Relaxed structures from a DFT study of gaseous SnMe3(GeH3); name: (germyl)trimethyltin

They can include metastable forms and fragments. An ion may have rearranged or come apart. Learned potentials proposed many of the starting structures.

The neutral form of SnMe3(GeH3) (3 C, 1 Ge, 12 H and 1 Sn atoms, singlet), relaxed in ωB97X-D3(BJ):
17
pbc="F F F"
Sn 0.041 0.104 -0.03
C 2.099 -0.055 -0.58
H 2.698 -0.443 0.258
H 2.492 0.934 -0.859
H 2.223 -0.733 -1.438
C -0.133 1.452 1.618
H 0.436 1.084 2.485
H -1.185 1.568 1.918
H 0.261 2.441 1.338
C -1.059 0.887 -1.685
H -2.123 0.997 -1.429
H -0.978 0.222 -2.557
H -0.666 1.876 -1.965
Ge -0.875 -2.202 0.624
H -0.107 -2.801 1.818
H -2.36 -2.127 1.024
H -0.764 -3.205 -0.54

The cation of SnMe3(GeH3) (3 C, 1 Ge, 12 H and 1 Sn atoms, charge +1, doublet), relaxed in ωB97X-D3(BJ):
17
pbc="F F F"
Sn 0.175 0.437 -0.126
C 2.136 -0.186 -0.598
H 2.626 -0.632 0.279
H 2.709 0.703 -0.907
H 2.128 -0.904 -1.43
C -0.149 1.4 1.725
H 0.415 0.906 2.527
H -1.219 1.419 1.971
H 0.208 2.439 1.633
C -1.152 0.849 -1.714
H -2.189 0.887 -1.355
H -1.055 0.099 -2.51
H -0.888 1.836 -2.128
Ge -0.861 -2.126 0.604
H 0.067 -2.476 1.763
H -2.297 -1.757 0.962
H -0.653 -2.893 -0.697

The anion of SnMe3(GeH3) (3 C, 1 Ge, 12 H and 1 Sn atoms, charge -1, doublet), relaxed in ωB97X-D3(BJ):
17
pbc="F F F"
Sn 0.377 -0.283 -0.054
C 2.355 0.525 -0.75
H 3.133 0.346 0.01
H 2.258 1.614 -0.918
H 2.661 0.04 -1.691
C 0.048 1.184 1.533
H 0.62 0.931 2.442
H -1.02 1.228 1.801
H 0.369 2.184 1.192
C -0.833 0.61 -1.64
H -1.891 0.66 -1.334
H -0.773 0.023 -2.573
H -0.477 1.633 -1.852
Ge -1.474 -2.208 0.809
H -0.85 -2.938 2.051
H -3.018 -2.182 1.228
H -1.485 -3.366 -0.252

The neutral form of SnMe2(GeH3) (2 C, 1 Ge, 9 H and 1 Sn atoms, doublet), relaxed in ωB97X-D3(BJ):
13
pbc="F F F"
Sn 0.085 0.323 0.779
C -1.261 -1.338 0.998
H -1.583 -1.678 0
H -2.151 -1.037 1.569
H -0.773 -2.176 1.516
C -0.965 1.829 -0.339
H -1.858 2.161 0.21
H -0.321 2.699 -0.53
H -1.285 1.407 -1.305
Ge 2.185 -0.426 -0.516
H 1.835 -0.984 -1.912
H 2.937 -1.53 0.248
H 3.155 0.751 -0.717

The cation of SnMe2(GeH3) (2 C, 1 Ge, 9 H and 1 Sn atoms, charge +1, singlet), relaxed in ωB97X-D3(BJ):
13
pbc="F F F"
Sn -0.043 0.065 0.031
C -1.081 1.209 -1.395
H -1.937 0.61 -1.749
H -0.442 1.443 -2.257
H -1.467 2.132 -0.939
C -0.728 0.352 1.998
H -0.424 1.361 2.322
H -0.312 -0.393 2.689
H -1.828 0.312 2.01
Ge 1.856 -1.572 -0.601
H 2.745 -1.687 0.633
H 2.549 -0.964 -1.816
H 1.113 -2.868 -0.925

The anion of SnMe2(GeH3) (2 C, 1 Ge, 9 H and 1 Sn atoms, charge -1, singlet), relaxed in ωB97X-D3(BJ):
13
pbc="F F F"
Sn 0.204 0.534 1.283
C -1.138 -1.221 1.028
H -1.329 -1.426 -0.04
H -2.107 -1.025 1.521
H -0.705 -2.128 1.486
C -0.842 1.751 -0.257
H -1.79 2.14 0.155
H -0.231 2.616 -0.569
H -1.074 1.148 -1.152
Ge 1.916 -0.41 -0.508
H 1.29 -0.928 -1.852
H 2.792 -1.634 -0.068
H 3.014 0.583 -1.026
